Relaxed surfaces of Cu3Al (Pm-3m)

Miller indices refer to the conventional cell with roughly a = 3.7 Å. A slab's termination, or an adsorbate's site, needn't be the most stable one. Unless it was free, the lattice is the bulk crystal's, which may come from another functional.

A (111) slab (4 Al and 12 Cu atoms), relaxed in r2SCAN:
16
Lattice="5.15 0 0 2.575 4.46 0 0 0 20.4474" pbc="T T F"
Al 0 0 6.978
Cu 2.575 0.007 7.103
Cu 1.293 2.227 7.103
Cu 3.857 2.227 7.103
Cu 1.286 0.742 9.188
Cu 3.864 0.742 9.188
Cu 2.575 2.975 9.188
Al 5.15 2.973 9.154
Al 2.575 1.487 11.293
Cu 5.15 1.485 11.259
Cu 3.861 3.718 11.259
Cu 6.439 3.718 11.259
Cu 3.868 2.233 13.345
Cu 6.432 2.233 13.345
Cu 5.15 4.453 13.345
Al 0 0 13.469

A (111) slab with S added as an adsorbate (4 Al, 12 Cu and 1 S atoms), relaxed in r2SCAN with the first 8 atoms held:
17
Lattice="5.15 0 0 2.575 4.46 0 0 0 20.4474" pbc="T T F"
Al 0 0 5.728
Cu 2.575 0.007 5.853
Cu 1.293 2.227 5.853
Cu 3.857 2.227 5.853
Cu 1.286 0.742 7.938
Cu 3.864 0.742 7.938
Cu 2.575 2.975 7.938
Al 5.15 2.973 7.904
Al 2.561 1.479 9.99
Cu 5.162 1.473 10.014
Cu 3.857 3.734 10.014
Cu 6.427 3.71 10.083
Cu 3.889 2.245 11.971
Cu 2.647 0.006 12.123
Cu 1.329 2.289 12.123
Al 0.002 0.001 12.213
S 1.362 0.786 13.817

A (111) slab with S added as an adsorbate (4 Al, 12 Cu and 1 S atoms), relaxed in r2SCAN with the first 8 atoms held:
17
Lattice="5.15 0 0 2.575 4.46 0 0 0 20.4474" pbc="T T F"
Al 0 0 5.728
Cu 2.575 0.007 5.853
Cu 1.293 2.227 5.853
Cu 3.857 2.227 5.853
Cu 1.286 0.742 7.938
Cu 3.864 0.742 7.938
Cu 2.575 2.975 7.938
Al 5.15 2.973 7.904
Al 2.604 1.47 10.036
Cu 5.16 1.481 10.014
Cu 3.86 3.718 10.014
Cu 6.448 3.711 10.014
Cu 6.433 2.232 12.005
Cu 3.881 2.211 12.105
Cu 5.176 4.453 12.105
Al 5.098 0.03 12.199
S 3.865 3.715 13.814
